Relaxed surfaces of MoSe2 (P63mc)

Miller indices refer to the conventional cell with roughly a = 3.3 Å, c = 26.2 Å. A slab's termination, or an adsorbate's site, needn't be the most stable one. Unless it was free, the lattice is the bulk crystal's, which may come from another functional.

A (0001) slab (4 Mo and 8 Se atoms), relaxed in r2SCAN+rVV10 with the first 6 atoms held:
12
Lattice="3.3069 0 0 -1.6534 2.8638 0 0 0 37.5101" pbc="T T F"
Se 1.653 0.955 13.827
Mo 0 0 15.483
Se 1.653 0.955 17.14
Se 0 0 20.37
Mo 1.653 0.955 22.027
Se 0 0 23.683
Se 0 0 7.288
Mo 0 1.909 8.943
Se 0 0 10.599
Se 0 1.909 26.91
Mo 0 0 28.567
Se 0 1.909 30.222

A (10-10) slab (20 Mo and 40 Se atoms), relaxed in r2SCAN+rVV10:
60
Lattice="3.3069 0 0 0 26.1597 0 0 0 28.8992" pbc="T T F"
Se 0 5.967 6.873
Se 0 19.531 6.977
Mo 0 0.066 7.594
Se 1.653 24.401 7.948
Se 1.653 1.884 7.978
Mo 1.653 6.65 8.529
Mo 0 19.532 9.243
Se 0 11.458 9.307
Se 0 14.648 9.297
Mo 1.653 0.043 9.888
Se 1.653 21.249 10.01
Se 1.653 17.834 10.071
Se 1.653 4.948 10.174
Se 1.653 8.402 10.205
Mo 1.653 13.059 10.321
Se 0 1.671 10.942
Se 0 24.556 10.914
Mo 0 6.676 11.159
Mo 1.653 19.587 12.004
Se 1.653 11.416 12.23
Se 1.653 14.729 12.207
Mo 0 0.02 12.855
Se 0 21.266 12.912
Se 0 4.96 13.034
Se 0 17.96 13.001
Se 0 8.267 13.115
Mo 0 13.078 13.187
Se 1.653 1.672 13.823
Se 1.653 24.513 13.797
Mo 1.653 6.587 14.031
Mo 0 19.667 14.868
Se 0 11.433 15.102
Se 0 14.752 15.076
Mo 1.653 -0.002 15.712
Se 1.653 21.347 15.785
Se 1.653 4.88 15.898
Se 1.653 18.04 15.865
Se 1.653 8.186 15.988
Mo 1.653 13.099 16.044
Se 0 1.649 16.692
Se 0 24.496 16.669
Mo 0 6.507 16.895
Mo 1.653 19.756 17.74
Se 1.653 11.476 17.985
Se 1.653 14.751 17.957
Mo 0 26.138 18.578
Se 0 18.027 18.725
Se 0 21.482 18.695
Se 0 4.755 18.828
Se 0 8.17 18.889
Mo 0 13.123 19.012
Se 1.653 1.569 19.602
Se 1.653 24.538 19.593
Mo 1.653 6.452 19.656
Mo 0 19.729 20.37
Se 0 14.964 20.921
Se 0 11.321 20.952
Mo 1.653 13.146 21.306
Se 1.653 6.452 21.922
Se 1.653 19.047 22.026

A (1 1 -2 16) slab (40 Mo and 80 Se atoms), relaxed in r2SCAN+rVV10 with the first 40 atoms held:
120
Lattice="5.7277 0 0 0 37.2047 0 0 0 26.2385" pbc="T T F"
Se 0 3.436 10.78
Se 3.818 12.736 10.778
Se 0 22.039 10.78
Se 1.909 31.338 10.778
Se 2.864 2.261 11.942
Se 0.955 11.56 11.94
Se 2.864 20.863 11.942
Se 4.773 30.162 11.94
Mo 1.909 4.602 11.958
Se 2.864 6.942 11.973
Mo 0 13.9 11.956
Se 0.955 16.241 11.971
Mo 3.818 23.204 11.958
Se 2.864 25.544 11.973
Mo 0 32.503 11.956
Se 4.773 34.843 11.971
Se 0 1.085 13.105
Mo 4.773 3.426 13.121
Se 0 5.766 13.136
Se 3.818 10.384 13.103
Mo 2.864 12.725 13.118
Se 3.818 15.065 13.134
Se 0 19.687 13.105
Mo 0.955 22.028 13.121
Se 0 24.368 13.136
Se 1.909 28.987 13.103
Mo 2.864 31.327 13.118
Se 1.909 33.668 13.134
Mo 1.909 2.25 14.283
Se 2.864 4.59 14.298
Se 0.955 9.208 14.265
Mo 0 11.549 14.281
Se 0.955 13.889 14.296
Se 2.864 18.512 14.268
Mo 3.818 20.853 14.283
Se 2.864 23.193 14.298
Se 4.773 27.811 14.265
Mo 0 30.151 14.281
Se 4.773 32.492 14.296
Se 2.864 37.114 14.268
Se 2.352 0.608 6.751
Se 5.282 9.921 6.757
Se 3.375 19.211 6.751
Se 0.446 28.523 6.757
Se 2.885 6.984 7.211
Se 0.977 16.275 7.207
Se 2.843 25.586 7.211
Se 4.751 34.877 7.207
Mo 1.5 8.937 7.675
Mo 5.321 18.228 7.671
Mo 4.227 27.539 7.675
Mo 0.407 36.83 7.671
Se 0.02 5.747 8.39
Se 3.84 15.038 8.387
Se 5.708 24.35 8.39
Se 1.888 33.64 8.387
Mo 5.068 8.096 8.501
Mo 3.161 17.386 8.495
Mo 0.66 26.698 8.501
Mo 2.567 35.989 8.495
Se 4.744 0.045 9.626
Se 2.866 4.588 9.618
Se 2.889 9.358 9.63
Se 0.958 13.882 9.617
Se 0.983 18.648 9.626
Se 2.861 23.19 9.618
Se 2.839 27.96 9.63
Se 4.77 32.484 9.617
Mo 1.905 6.905 9.663
Mo 5.725 16.197 9.66
Mo 3.823 25.507 9.663
Mo 0.003 34.8 9.66
Mo 4.764 5.787 10.778
Se 0.025 8.169 10.842
Mo 2.855 15.083 10.775
Se 3.845 17.463 10.837
Mo 0.964 24.39 10.778
Se 5.702 26.772 10.842
Mo 2.873 33.685 10.775
Se 1.883 36.065 10.837
Se 3.862 8.031 15.278
Se 5.683 17.333 15.278
Se 1.865 26.634 15.278
Se 0.045 35.936 15.278
Mo 4.807 1.081 15.423
Mo 2.898 10.383 15.422
Mo 0.921 19.684 15.423
Mo 2.829 28.985 15.422
Se 0 3.427 15.458
Se 3.825 12.729 15.454
Se 0 22.029 15.458
Se 1.903 31.332 15.454
Se 2.857 2.16 16.633
Se 1.121 6.76 16.59
Mo 5.689 9.108 16.634
Se 0.948 11.46 16.631
Se 2.698 16.064 16.586
Mo 3.858 18.411 16.636
Se 2.871 20.762 16.633
Se 4.607 25.363 16.59
Mo 0.039 27.711 16.634
Se 4.78 30.062 16.631
Se 3.03 34.666 16.586
Mo 1.87 37.013 16.636
Mo 2.866 8.163 17.564
Mo 0.952 17.464 17.564
Mo 2.861 26.765 17.564
Mo 4.775 36.066 17.564
Se 0.051 1.143 17.771
Se 3.87 10.445 17.768
Se 5.677 19.746 17.771
Se 1.858 29.047 17.768
Se 4.724 7.172 18.508
Se 4.823 16.471 18.505
Se 1.004 25.775 18.508
Se 0.905 35.073 18.505
Se 1.117 9.079 18.988
Se 2.702 18.38 18.989
Se 4.611 27.682 18.988
Se 3.026 36.982 18.989

A (10-16) slab (40 Mo and 80 Se atoms), relaxed in r2SCAN+rVV10 with the first 42 atoms held:
120
Lattice="6.6137 0 0 0 31.2983 0 0 0 26.5482" pbc="T T F"
Se 1.653 10.073 11.056
Se 4.96 10.073 11.056
Se 1.653 29.015 12.077
Se 4.96 29.015 12.077
Mo 0 3.374 12.367
Mo 3.307 3.374 12.367
Se 1.653 5.282 12.478
Se 4.96 5.282 12.478
Se 0 20.931 12.478
Se 3.307 20.931 12.478
Se 0 24.674 12.652
Se 3.307 24.674 12.652
Mo 0 10.933 12.763
Mo 3.307 10.933 12.763
Mo 1.653 26.582 12.763
Mo 4.96 26.582 12.763
Se 1.653 12.842 12.875
Se 4.96 12.842 12.875
Se 0 0.94 13.052
Se 3.307 0.94 13.052
Se 1.653 16.59 13.052
Se 4.96 16.59 13.052
Mo 0 18.499 13.164
Mo 3.307 18.499 13.164
Se 0 8.5 13.45
Se 3.307 8.5 13.45
Se 0 27.443 14.471
Se 3.307 27.443 14.471
Mo 1.653 1.802 14.76
Mo 4.96 1.802 14.76
Se 0 3.71 14.871
Se 3.307 3.71 14.871
Se 1.653 19.359 14.871
Se 4.96 19.359 14.871
Se 1.653 23.101 15.046
Se 4.96 23.101 15.046
Mo 1.653 9.361 15.157
Mo 4.96 9.361 15.157
Mo 0 25.01 15.157
Mo 3.307 25.01 15.157
Se 0 11.27 15.269
Se 3.307 11.27 15.269
Se 1.653 7.211 5.991
Se 1.654 14.719 6.363
Se 0.001 30.871 6.44
Se 3.654 23.046 6.635
Se 6.268 23.053 6.64
Se 4.96 7.904 7.174
Se 4.96 15.415 7.535
Mo 0.241 6.443 7.812
Mo 3.066 6.444 7.812
Se 3.307 27.995 7.767
Se 0 27.668 7.887
Mo 1.413 29.69 8.072
Mo 5.2 29.69 8.071
Se 3.311 4.088 8.198
Se 6.61 4.087 8.198
Mo 0.243 13.967 8.192
Mo 3.064 13.967 8.192
Se 4.96 19.736 8.175
Se 1.653 19.854 8.223
Mo 3.43 21.656 8.486
Mo 6.491 21.656 8.487
Se 3.31 11.615 8.597
Se 6.611 11.615 8.598
Se 3.307 30.636 9.512
Se 6.612 30.633 9.861
Mo 1.653 4.943 9.98
Mo 4.961 4.988 9.958
Se 1.654 22.548 10.061
Se 0.036 6.939 10.152
Se 3.271 6.939 10.152
Se 4.96 22.627 10.155
Se 1.68 26.264 10.257
Se 4.934 26.265 10.256
Mo 1.654 12.493 10.375
Mo 4.96 12.522 10.355
Mo 0 28.162 10.358
Mo 3.306 28.186 10.355
Se 0.031 14.482 10.529
Se 3.276 14.482 10.529
Se 4.961 2.542 10.647
Se 3.308 18.188 10.649
Se 6.612 18.188 10.649
Se 1.653 2.509 10.661
Mo 1.654 20.082 10.786
Mo 4.96 20.1 10.758
Se 1.654 30.601 15.34
Se 0.032 14.945 15.39
Se 3.276 14.948 15.394
Mo 1.654 16.94 15.548
Se 4.959 30.678 15.532
Mo 4.961 16.909 15.568
Se 4.96 6.859 15.735
Se 1.653 6.937 15.929
Se 1.662 25.867 16.889
Se 4.951 25.869 16.887
Mo 0.212 0.2 17.144
Mo 3.093 0.201 17.145
Se 4.96 2.014 17.303
Se 1.653 2.223 17.293
Se 3.31 17.812 17.329
Se 6.612 17.802 17.332
Se 0 21.559 17.386
Mo 3.52 7.757 17.539
Mo 6.398 7.757 17.539
Mo 1.632 23.452 17.501
Mo 4.979 23.456 17.5
Se 1.653 9.57 17.698
Se 4.96 9.778 17.689
Mo 0.245 15.448 17.728
Mo 3.063 15.458 17.732
Se 4.958 14.008 18.388
Se 4.959 30.483 18.566
Se 1.652 30.379 18.789
Se 3.307 22.38 18.887
Se 1.652 6.734 18.956
Se 4.958 6.649 19.19
Se 6.612 24.246 19.198
Se 1.655 14.689 19.553

A (10-16) slab (40 Mo and 80 Se atoms), relaxed in r2SCAN+rVV10 with the first 42 atoms held:
120
Lattice="6.6137 0 0 0 31.2983 0 0 0 26.5482" pbc="T T F"
Se 1.653 10.073 11.056
Se 4.96 10.073 11.056
Se 1.653 29.015 12.077
Se 4.96 29.015 12.077
Mo 0 3.374 12.367
Mo 3.307 3.374 12.367
Se 1.653 5.282 12.478
Se 4.96 5.282 12.478
Se 0 20.931 12.478
Se 3.307 20.931 12.478
Se 0 24.674 12.652
Se 3.307 24.674 12.652
Mo 0 10.933 12.763
Mo 3.307 10.933 12.763
Mo 1.653 26.582 12.763
Mo 4.96 26.582 12.763
Se 1.653 12.842 12.875
Se 4.96 12.842 12.875
Se 0 0.94 13.052
Se 3.307 0.94 13.052
Se 1.653 16.59 13.052
Se 4.96 16.59 13.052
Mo 0 18.499 13.164
Mo 3.307 18.499 13.164
Se 0 8.5 13.45
Se 3.307 8.5 13.45
Se 0 27.443 14.471
Se 3.307 27.443 14.471
Mo 1.653 1.802 14.76
Mo 4.96 1.802 14.76
Se 0 3.71 14.871
Se 3.307 3.71 14.871
Se 1.653 19.359 14.871
Se 4.96 19.359 14.871
Se 1.653 23.101 15.046
Se 4.96 23.101 15.046
Mo 1.653 9.361 15.157
Mo 4.96 9.361 15.157
Mo 0 25.01 15.157
Mo 3.307 25.01 15.157
Se 0 11.27 15.269
Se 3.307 11.27 15.269
Se 1.653 7.234 5.995
Se 1.653 14.729 6.363
Se 0 30.86 6.442
Se 3.673 23.051 6.635
Se 6.248 23.054 6.637
Se 4.96 7.904 7.17
Se 4.96 15.412 7.528
Mo 0.244 6.445 7.809
Mo 3.063 6.446 7.809
Se 3.307 27.994 7.766
Se 0 27.665 7.885
Mo 1.413 29.688 8.077
Mo 5.2 29.688 8.076
Se 3.311 4.09 8.196
Se 6.61 4.089 8.196
Mo 0.245 13.966 8.188
Mo 3.061 13.966 8.188
Se 4.96 19.739 8.174
Se 1.653 19.849 8.22
Mo 3.422 21.654 8.49
Mo 6.499 21.654 8.49
Se 3.31 11.614 8.596
Se 6.611 11.614 8.596
Se 3.307 30.639 9.514
Se 6.612 30.638 9.864
Mo 1.653 4.944 9.98
Mo 4.961 4.988 9.959
Se 1.654 22.553 10.064
Se 0.035 6.938 10.15
Se 3.272 6.938 10.15
Se 4.96 22.628 10.152
Se 1.679 26.267 10.257
Se 4.934 26.268 10.257
Mo 1.653 12.492 10.375
Mo 4.96 12.521 10.355
Mo 0 28.167 10.354
Mo 3.306 28.187 10.355
Se 0.03 14.479 10.527
Se 3.276 14.479 10.527
Se 4.961 2.543 10.646
Se 3.308 18.189 10.65
Se 6.612 18.189 10.65
Se 1.653 2.51 10.66
Mo 1.654 20.084 10.783
Mo 4.96 20.103 10.754
Se 1.654 30.604 15.342
Se 0.032 14.947 15.392
Se 3.277 14.95 15.396
Mo 1.654 16.941 15.547
Se 4.96 30.676 15.532
Mo 4.961 16.91 15.566
Se 4.96 6.862 15.739
Se 1.653 6.936 15.93
Se 1.662 25.861 16.892
Se 4.951 25.862 16.891
Mo 0.21 0.201 17.146
Mo 3.097 0.202 17.146
Se 4.96 2.016 17.3
Se 1.653 2.222 17.293
Se 3.31 17.811 17.331
Se 6.612 17.8 17.335
Se 0.001 21.548 17.385
Mo 3.517 7.76 17.543
Mo 6.404 7.76 17.543
Mo 1.636 23.442 17.499
Mo 4.979 23.444 17.499
Se 1.653 9.573 17.696
Se 4.96 9.778 17.69
Mo 0.249 15.447 17.731
Mo 3.06 15.456 17.734
Se 4.959 14.011 18.395
Se 4.96 30.505 18.581
Se 3.308 22.297 18.83
Se 1.653 30.358 18.771
Se 1.653 6.763 18.975
Se 4.96 6.621 19.169
Se 6.613 24.222 19.2
Se 1.655 14.664 19.548
